Monoclinic RbAg2AuS2 from first principles

The starting structure is a guess, made by putting other elements into another crystal's structure, and relaxing or resizing it with learned potentials.

Structure relaxed by r2SCAN in our DFT code. Also run on that structure: the hybrid HSE06 (VASP) and the hybrid DD-RSH-CAM+SOC (our DFT code). Relaxed separately: PBEsol (our DFT code).

Computing times, on virtual CPUs of a shared AMD EPYC server
Method | k-points | One run
r2SCAN (our DFT code) | 5×5×5 | 61 s on 1 CPU
PBEsol (our DFT code) | 5×5×5 | 36 s on 1 CPU
MVS (VASP) | 5×5×5 | not given
r2SCAN+rVV10 (our DFT code) | 5×5×5 | 29 s on 1 CPU
HSE06 (VASP) | 3×3×3 | not given
DD-RSH-CAM+SOC (our DFT code) | 3×3×3 | 4.5 min on 2 CPUs
One run is the wall time to compute the 6-atom cell from scratch, at fixed geometry with those k-points, plus any analysis of its bands, orbitals and charges, which differs between methods. One run of DD-RSH-CAM+SOC (our DFT code) leaves out the run for its permittivity.

The formation energy's elemental references include the S8 molecule. DD-RSH-CAM is a range-separated dielectric-dependent hybrid on PBE, with full exact exchange at short range and a share 1/ε∞ at long range. Its range is here the published mean, and isn't fitted. By the cell's electronic permittivity in r2SCAN, 1/ε∞ is 20.4%.

The crystal is monoclinic (C2/m). Its primitive cell in fractional coordinates:
a, b, c = 5.948, 5.948, 5.681 Å; α, β, γ = 91.53°, 91.53°, 58.18°
S 0.3372 0.3372 0.2074
S 0.6628 0.6628 0.7926
Rb 0 0 0
Ag 0 0.5 0.5
Ag 0.5 0 0.5
Au 0.5 0.5 0.5

At 0 K, r2SCAN finds no imaginary vibration at the zone centre.

Property | Method and value
Band gap (eV) | r2SCAN gives 1.97, HSE06 gives 2.56, PBEsol gives 1.48, DD-RSH-CAM+SOC gives 3.23
Formation energy (eV/atom) | r2SCAN gives −0.539, PBEsol gives −0.421
Volume per atom (Å³) | r2SCAN gives 28.45, PBEsol gives 27.49
Mean static permittivity | r2SCAN gives 7.8, PBEsol gives 9.0
Bulk modulus (GPa) | PBEsol gives 13
Harmonic-mean electron mass (m_e) | r2SCAN gives 0.428, PBEsol gives 0.415
Harmonic-mean hole mass (m_e) | r2SCAN gives 0.56, PBEsol gives 0.49
Mean electronic permittivity | r2SCAN gives 4.89, PBEsol gives 5.66
Shear modulus (GPa) | PBEsol gives 8
Debye temperature from elasticity (K) | PBEsol gives 127

In r2SCAN the gap is indirect; the valence edge is mainly S p and Ag d; the conduction edge is mainly Ag p and Au p. The machine-learned potential PET-OMat-S disagrees on the volume per atom, giving 30.87 Å³.